Relaxed structures from a DFT study of CCHCH2CCCHC adsorbed on Ir(111)

They can include metastable forms and reference structures, such as a clean host or a free molecule. Learned potentials proposed many of the starting structures, and made any amorphous part.

A slab (C7H4Ir96), relaxed in rev-vdW-DF2 with the first 64 atoms held:
107
Lattice="10.9144 0 0 -5.4572 9.4522 0 0 0 27.5" pbc="T T F"
Ir 1.364 0.788 6
Ir 4.093 0.788 6
Ir 6.822 0.788 6
Ir 9.55 0.788 6
Ir 0 3.151 6
Ir 2.729 3.151 6
Ir 5.457 3.151 6
Ir 8.186 3.151 6
Ir -1.364 5.514 6
Ir 1.364 5.514 6
Ir 4.093 5.514 6
Ir 6.822 5.514 6
Ir -2.729 7.877 6
Ir 0 7.877 6
Ir 2.729 7.877 6
Ir 5.457 7.877 6
Ir 0 0 8.228
Ir 2.729 0 8.228
Ir 5.457 0 8.228
Ir 8.186 0 8.228
Ir -1.364 2.363 8.228
Ir 1.364 2.363 8.228
Ir 4.093 2.363 8.228
Ir 6.822 2.363 8.228
Ir -2.729 4.726 8.228
Ir 0 4.726 8.228
Ir 2.729 4.726 8.228
Ir 5.457 4.726 8.228
Ir -4.093 7.089 8.228
Ir -1.364 7.089 8.228
Ir 1.364 7.089 8.228
Ir 4.093 7.089 8.228
Ir 0 1.575 10.456
Ir 2.729 1.575 10.456
Ir 5.457 1.575 10.456
Ir 8.186 1.575 10.456
Ir -1.364 3.938 10.456
Ir 1.364 3.938 10.456
Ir 4.093 3.938 10.456
Ir 6.822 3.938 10.456
Ir -2.729 6.301 10.456
Ir 0 6.301 10.456
Ir 2.729 6.301 10.456
Ir 5.457 6.301 10.456
Ir -4.093 8.665 10.456
Ir -1.364 8.665 10.456
Ir 1.364 8.665 10.456
Ir 4.093 8.665 10.456
Ir 1.364 0.788 12.684
Ir 4.093 0.788 12.684
Ir 6.822 0.788 12.684
Ir 9.55 0.788 12.684
Ir 0 3.151 12.684
Ir 2.729 3.151 12.684
Ir 5.457 3.151 12.684
Ir 8.186 3.151 12.684
Ir -1.364 5.514 12.684
Ir 1.364 5.514 12.684
Ir 4.093 5.514 12.684
Ir 6.822 5.514 12.684
Ir -2.729 7.877 12.684
Ir 0 7.877 12.684
Ir 2.729 7.877 12.684
Ir 5.457 7.877 12.684
Ir 2.734 0.003 14.885
Ir 6.818 2.346 14.902
Ir -1.359 2.374 14.888
Ir 1.373 2.372 14.899
Ir 4.091 2.355 14.898
Ir -2.72 4.738 14.897
Ir -0.001 4.737 14.899
Ir 2.712 4.728 14.929
Ir 5.454 4.717 14.89
Ir -4.086 7.082 14.894
Ir -1.327 7.081 14.944
Ir 1.371 7.077 14.904
Ir 4.088 7.077 14.887
Ir -0.005 9.444 14.875
Ir 2.717 9.434 14.919
Ir 5.452 9.449 14.884
Ir 0.003 1.524 17.06
Ir 2.699 1.568 17.069
Ir 8.232 1.59 17.062
Ir 4.128 3.926 17.087
Ir 6.824 3.931 17.083
Ir -2.768 6.313 17.085
Ir 5.467 6.296 17.076
Ir -1.455 8.647 17.14
Ir -4.092 8.652 17.077
Ir 4.134 8.656 17.063
Ir 5.447 1.656 17.19
Ir -1.438 3.884 17.154
Ir 1.414 3.867 17.155
Ir 2.826 6.273 17.191
Ir 1.451 8.723 17.157
Ir -0.004 6.333 17.415
C 5.288 0.072 18.378
C -0.128 4.578 18.413
C 0.97 7.505 18.845
C 1.779 6.365 18.899
C 0.901 4.148 19.302
C 0.749 8.844 19.259
H 0.796 3.206 19.85
C 1.697 5.269 19.933
H 1.351 9.345 20.022
H 2.711 4.932 20.198
H 1.195 5.625 20.853

A slab (C7H4Ir96), relaxed in rev-vdW-DF2 with the first 64 atoms held:
107
Lattice="10.9144 0 0 -5.4572 9.4522 0 0 0 27.5" pbc="T T F"
Ir 1.364 0.788 6
Ir 4.093 0.788 6
Ir 6.822 0.788 6
Ir 9.55 0.788 6
Ir 0 3.151 6
Ir 2.729 3.151 6
Ir 5.457 3.151 6
Ir 8.186 3.151 6
Ir -1.364 5.514 6
Ir 1.364 5.514 6
Ir 4.093 5.514 6
Ir 6.822 5.514 6
Ir -2.729 7.877 6
Ir 0 7.877 6
Ir 2.729 7.877 6
Ir 5.457 7.877 6
Ir 0 0 8.228
Ir 2.729 0 8.228
Ir 5.457 0 8.228
Ir 8.186 0 8.228
Ir -1.364 2.363 8.228
Ir 1.364 2.363 8.228
Ir 4.093 2.363 8.228
Ir 6.822 2.363 8.228
Ir -2.729 4.726 8.228
Ir 0 4.726 8.228
Ir 2.729 4.726 8.228
Ir 5.457 4.726 8.228
Ir -4.093 7.089 8.228
Ir -1.364 7.089 8.228
Ir 1.364 7.089 8.228
Ir 4.093 7.089 8.228
Ir 0 1.575 10.456
Ir 2.729 1.575 10.456
Ir 5.457 1.575 10.456
Ir 8.186 1.575 10.456
Ir -1.364 3.938 10.456
Ir 1.364 3.938 10.456
Ir 4.093 3.938 10.456
Ir 6.822 3.938 10.456
Ir -2.729 6.301 10.456
Ir 0 6.301 10.456
Ir 2.729 6.301 10.456
Ir 5.457 6.301 10.456
Ir -4.093 8.665 10.456
Ir -1.364 8.665 10.456
Ir 1.364 8.665 10.456
Ir 4.093 8.665 10.456
Ir 1.364 0.788 12.684
Ir 4.093 0.788 12.684
Ir 6.822 0.788 12.684
Ir 9.55 0.788 12.684
Ir 0 3.151 12.684
Ir 2.729 3.151 12.684
Ir 5.457 3.151 12.684
Ir 8.186 3.151 12.684
Ir -1.364 5.514 12.684
Ir 1.364 5.514 12.684
Ir 4.093 5.514 12.684
Ir 6.822 5.514 12.684
Ir -2.729 7.877 12.684
Ir 0 7.877 12.684
Ir 2.729 7.877 12.684
Ir 5.457 7.877 12.684
Ir 8.182 0.013 14.924
Ir 1.365 2.349 14.896
Ir 4.119 2.347 14.919
Ir 6.83 2.37 14.899
Ir 9.545 2.355 14.912
Ir -2.722 4.729 14.916
Ir 0.003 4.733 14.896
Ir 2.739 4.72 14.891
Ir 5.471 4.722 14.885
Ir -4.083 7.084 14.883
Ir -1.353 7.089 14.919
Ir 1.361 7.083 14.873
Ir 4.1 7.085 14.901
Ir -2.707 9.442 14.899
Ir 0.011 9.442 14.885
Ir 5.457 9.442 14.902
Ir 0.023 1.52 17.083
Ir 2.703 1.572 17.07
Ir -1.252 3.847 17.123
Ir 1.439 3.901 17.074
Ir 4.101 3.957 17.067
Ir 2.738 6.271 17.079
Ir 5.487 6.289 17.069
Ir -4.067 8.631 17.085
Ir 1.452 8.556 17.129
Ir 4.127 8.63 17.091
Ir 5.403 1.62 17.171
Ir 6.82 3.96 17.154
Ir 0.032 6.241 17.204
Ir -2.733 6.329 17.194
Ir -1.388 8.659 17.201
Ir 8.225 1.537 17.278
C -1.409 5.516 18.432
C 0.089 9.298 18.376
C 6.867 1.781 18.802
C 7.468 3.049 18.832
C 5.784 0.971 19.254
C -1.362 4.371 19.273
H -0.417 4.18 19.793
C 8.332 3.687 19.887
H 5.113 1.268 20.065
H 7.717 4.417 20.447
H 8.675 2.922 20.603

A slab (C7H4Ir96), relaxed in rev-vdW-DF2 with the first 64 atoms held:
107
Lattice="10.9144 0 0 -5.4572 9.4522 0 0 0 27.5" pbc="T T F"
Ir 1.364 0.788 6
Ir 4.093 0.788 6
Ir 6.822 0.788 6
Ir 9.55 0.788 6
Ir 0 3.151 6
Ir 2.729 3.151 6
Ir 5.457 3.151 6
Ir 8.186 3.151 6
Ir -1.364 5.514 6
Ir 1.364 5.514 6
Ir 4.093 5.514 6
Ir 6.822 5.514 6
Ir -2.729 7.877 6
Ir 0 7.877 6
Ir 2.729 7.877 6
Ir 5.457 7.877 6
Ir 0 0 8.228
Ir 2.729 0 8.228
Ir 5.457 0 8.228
Ir 8.186 0 8.228
Ir -1.364 2.363 8.228
Ir 1.364 2.363 8.228
Ir 4.093 2.363 8.228
Ir 6.822 2.363 8.228
Ir -2.729 4.726 8.228
Ir 0 4.726 8.228
Ir 2.729 4.726 8.228
Ir 5.457 4.726 8.228
Ir -4.093 7.089 8.228
Ir -1.364 7.089 8.228
Ir 1.364 7.089 8.228
Ir 4.093 7.089 8.228
Ir 0 1.575 10.456
Ir 2.729 1.575 10.456
Ir 5.457 1.575 10.456
Ir 8.186 1.575 10.456
Ir -1.364 3.938 10.456
Ir 1.364 3.938 10.456
Ir 4.093 3.938 10.456
Ir 6.822 3.938 10.456
Ir -2.729 6.301 10.456
Ir 0 6.301 10.456
Ir 2.729 6.301 10.456
Ir 5.457 6.301 10.456
Ir -4.093 8.665 10.456
Ir -1.364 8.665 10.456
Ir 1.364 8.665 10.456
Ir 4.093 8.665 10.456
Ir 1.364 0.788 12.684
Ir 4.093 0.788 12.684
Ir 6.822 0.788 12.684
Ir 9.55 0.788 12.684
Ir 0 3.151 12.684
Ir 2.729 3.151 12.684
Ir 5.457 3.151 12.684
Ir 8.186 3.151 12.684
Ir -1.364 5.514 12.684
Ir 1.364 5.514 12.684
Ir 4.093 5.514 12.684
Ir 6.822 5.514 12.684
Ir -2.729 7.877 12.684
Ir 0 7.877 12.684
Ir 2.729 7.877 12.684
Ir 5.457 7.877 12.684
Ir 2.737 0.006 14.894
Ir 5.484 0.004 14.923
Ir 1.362 2.361 14.899
Ir 4.105 2.364 14.89
Ir 6.824 2.356 14.886
Ir 9.544 2.355 14.928
Ir -0.006 4.726 14.904
Ir 2.734 4.722 14.878
Ir 5.465 4.716 14.911
Ir 8.192 4.713 14.896
Ir -1.353 7.092 14.9
Ir 1.373 7.099 14.911
Ir 4.081 7.085 14.898
Ir 6.82 7.086 14.887
Ir 2.731 9.44 14.899
Ir 5.441 9.442 14.925
Ir 0.071 1.549 17.082
Ir 2.74 1.585 17.078
Ir 1.371 3.949 17.067
Ir 4.066 3.958 17.06
Ir 2.726 6.227 17.144
Ir -2.72 6.345 17.075
Ir -0.038 6.296 17.077
Ir 5.501 6.298 17.072
Ir -4.061 8.666 17.077
Ir -1.363 8.657 17.082
Ir 5.385 1.575 17.169
Ir 8.238 1.569 17.2
Ir -1.284 3.967 17.208
Ir 6.747 4.003 17.171
Ir 4.2 8.673 17.21
Ir 1.344 8.677 17.369
C 8.288 3.257 18.426
C 2.762 7.665 18.431
C 6.61 1.742 18.762
C 7.321 0.537 18.894
C 7.072 3.116 19.158
C 3.556 8.359 19.37
H 4.326 7.842 19.948
C 8.28 0.082 19.963
H 6.723 3.682 20.024
H 8.946 0.905 20.276
H 2.26 9.199 20.857

A slab (C7H4Ir96), relaxed in rev-vdW-DF2 with the first 64 atoms held:
107
Lattice="10.9144 0 0 -5.4572 9.4522 0 0 0 27.5" pbc="T T F"
Ir 1.364 0.788 6
Ir 4.093 0.788 6
Ir 6.822 0.788 6
Ir 9.55 0.788 6
Ir 0 3.151 6
Ir 2.729 3.151 6
Ir 5.457 3.151 6
Ir 8.186 3.151 6
Ir -1.364 5.514 6
Ir 1.364 5.514 6
Ir 4.093 5.514 6
Ir 6.822 5.514 6
Ir -2.729 7.877 6
Ir 0 7.877 6
Ir 2.729 7.877 6
Ir 5.457 7.877 6
Ir 0 0 8.228
Ir 2.729 0 8.228
Ir 5.457 0 8.228
Ir 8.186 0 8.228
Ir -1.364 2.363 8.228
Ir 1.364 2.363 8.228
Ir 4.093 2.363 8.228
Ir 6.822 2.363 8.228
Ir -2.729 4.726 8.228
Ir 0 4.726 8.228
Ir 2.729 4.726 8.228
Ir 5.457 4.726 8.228
Ir -4.093 7.089 8.228
Ir -1.364 7.089 8.228
Ir 1.364 7.089 8.228
Ir 4.093 7.089 8.228
Ir 0 1.575 10.456
Ir 2.729 1.575 10.456
Ir 5.457 1.575 10.456
Ir 8.186 1.575 10.456
Ir -1.364 3.938 10.456
Ir 1.364 3.938 10.456
Ir 4.093 3.938 10.456
Ir 6.822 3.938 10.456
Ir -2.729 6.301 10.456
Ir 0 6.301 10.456
Ir 2.729 6.301 10.456
Ir 5.457 6.301 10.456
Ir -4.093 8.665 10.456
Ir -1.364 8.665 10.456
Ir 1.364 8.665 10.456
Ir 4.093 8.665 10.456
Ir 1.364 0.788 12.684
Ir 4.093 0.788 12.684
Ir 6.822 0.788 12.684
Ir 9.55 0.788 12.684
Ir 0 3.151 12.684
Ir 2.729 3.151 12.684
Ir 5.457 3.151 12.684
Ir 8.186 3.151 12.684
Ir -1.364 5.514 12.684
Ir 1.364 5.514 12.684
Ir 4.093 5.514 12.684
Ir 6.822 5.514 12.684
Ir -2.729 7.877 12.684
Ir 0 7.877 12.684
Ir 2.729 7.877 12.684
Ir 5.457 7.877 12.684
Ir 5.456 0.003 14.895
Ir 8.191 0.003 14.886
Ir -1.36 2.376 14.889
Ir 1.376 2.376 14.899
Ir 4.094 2.363 14.874
Ir 6.835 2.37 14.889
Ir 0.002 4.723 14.914
Ir 2.737 4.723 14.883
Ir 5.466 4.747 14.933
Ir 8.184 4.725 14.889
Ir -1.369 7.075 14.913
Ir 1.376 7.078 14.907
Ir 4.098 7.078 14.909
Ir 6.813 7.074 14.938
Ir -2.729 9.449 14.888
Ir -5.454 9.451 14.905
Ir 2.742 1.524 17.073
Ir 8.203 1.532 17.069
Ir 0.017 1.588 17.089
Ir 5.474 1.569 17.082
Ir 4.156 3.857 17.117
Ir 0.011 6.341 17.063
Ir 2.708 6.371 17.132
Ir -4.089 8.694 17.074
Ir -1.345 8.679 17.076
Ir 1.365 8.684 17.072
Ir 4.103 8.705 17.069
Ir -1.308 3.898 17.188
Ir 1.338 3.909 17.198
Ir 6.804 3.881 17.164
Ir -2.696 6.359 17.16
Ir 5.48 6.31 17.28
C 2.795 4.65 18.341
C 8.185 4.648 18.389
C 3.113 5.753 19.227
C -2.696 5.747 19.297
C 4.5 6.074 19.26
C 5.763 6.233 19.341
H -1.733 5.953 19.776
H 2.426 6.116 19.997
C 7.025 6.233 20.102
H -3.675 7.269 20.423
H 6.909 5.627 21.021

A slab (C7H4Ir96), relaxed in rev-vdW-DF2 with the first 64 atoms held:
107
Lattice="10.9144 0 0 -5.4572 9.4522 0 0 0 27.5" pbc="T T F"
Ir 1.364 0.788 6
Ir 4.093 0.788 6
Ir 6.822 0.788 6
Ir 9.55 0.788 6
Ir 0 3.151 6
Ir 2.729 3.151 6
Ir 5.457 3.151 6
Ir 8.186 3.151 6
Ir -1.364 5.514 6
Ir 1.364 5.514 6
Ir 4.093 5.514 6
Ir 6.822 5.514 6
Ir -2.729 7.877 6
Ir 0 7.877 6
Ir 2.729 7.877 6
Ir 5.457 7.877 6
Ir 0 0 8.228
Ir 2.729 0 8.228
Ir 5.457 0 8.228
Ir 8.186 0 8.228
Ir -1.364 2.363 8.228
Ir 1.364 2.363 8.228
Ir 4.093 2.363 8.228
Ir 6.822 2.363 8.228
Ir -2.729 4.726 8.228
Ir 0 4.726 8.228
Ir 2.729 4.726 8.228
Ir 5.457 4.726 8.228
Ir -4.093 7.089 8.228
Ir -1.364 7.089 8.228
Ir 1.364 7.089 8.228
Ir 4.093 7.089 8.228
Ir 0 1.575 10.456
Ir 2.729 1.575 10.456
Ir 5.457 1.575 10.456
Ir 8.186 1.575 10.456
Ir -1.364 3.938 10.456
Ir 1.364 3.938 10.456
Ir 4.093 3.938 10.456
Ir 6.822 3.938 10.456
Ir -2.729 6.301 10.456
Ir 0 6.301 10.456
Ir 2.729 6.301 10.456
Ir 5.457 6.301 10.456
Ir -4.093 8.665 10.456
Ir -1.364 8.665 10.456
Ir 1.364 8.665 10.456
Ir 4.093 8.665 10.456
Ir 1.364 0.788 12.684
Ir 4.093 0.788 12.684
Ir 6.822 0.788 12.684
Ir 9.55 0.788 12.684
Ir 0 3.151 12.684
Ir 2.729 3.151 12.684
Ir 5.457 3.151 12.684
Ir 8.186 3.151 12.684
Ir -1.364 5.514 12.684
Ir 1.364 5.514 12.684
Ir 4.093 5.514 12.684
Ir 6.822 5.514 12.684
Ir -2.729 7.877 12.684
Ir 0 7.877 12.684
Ir 2.729 7.877 12.684
Ir 5.457 7.877 12.684
Ir 0.009 0.005 14.89
Ir 8.185 -0.001 14.894
Ir -1.348 2.368 14.913
Ir 1.372 2.373 14.902
Ir 4.081 2.35 14.903
Ir 6.825 2.371 14.9
Ir -2.703 4.734 14.948
Ir -0.004 4.733 14.92
Ir 2.733 4.72 14.879
Ir 5.464 4.714 14.896
Ir -4.072 7.07 14.913
Ir -1.364 7.088 14.892
Ir 1.354 7.081 14.896
Ir 4.094 7.077 14.894
Ir -2.732 9.445 14.893
Ir 0.002 9.442 14.879
Ir 5.456 1.58 17.079
Ir 8.141 1.554 17.078
Ir 4.087 3.927 17.069
Ir 6.831 3.921 17.087
Ir 2.719 6.274 17.076
Ir 5.425 6.263 17.077
Ir -4.174 8.591 17.087
Ir 4.054 8.625 17.063
Ir -1.327 8.737 17.131
Ir 1.4 8.681 17.068
Ir -0.052 1.487 17.151
Ir 2.772 1.606 17.214
Ir 1.38 3.994 17.161
Ir -2.779 6.265 17.22
Ir 0.031 6.328 17.201
Ir -1.37 3.897 17.287
C -1.3 7.203 18.39
C 0.131 3.15 18.459
C 1.513 1.141 18.778
C -3.544 9.226 18.838
C 0.395 1.943 19.234
C -2.323 7.035 19.356
C -3.027 8.288 19.895
H -0.275 1.595 20.026
H -2.277 6.184 20.045
H -3.914 7.983 20.485
H -2.344 8.807 20.595
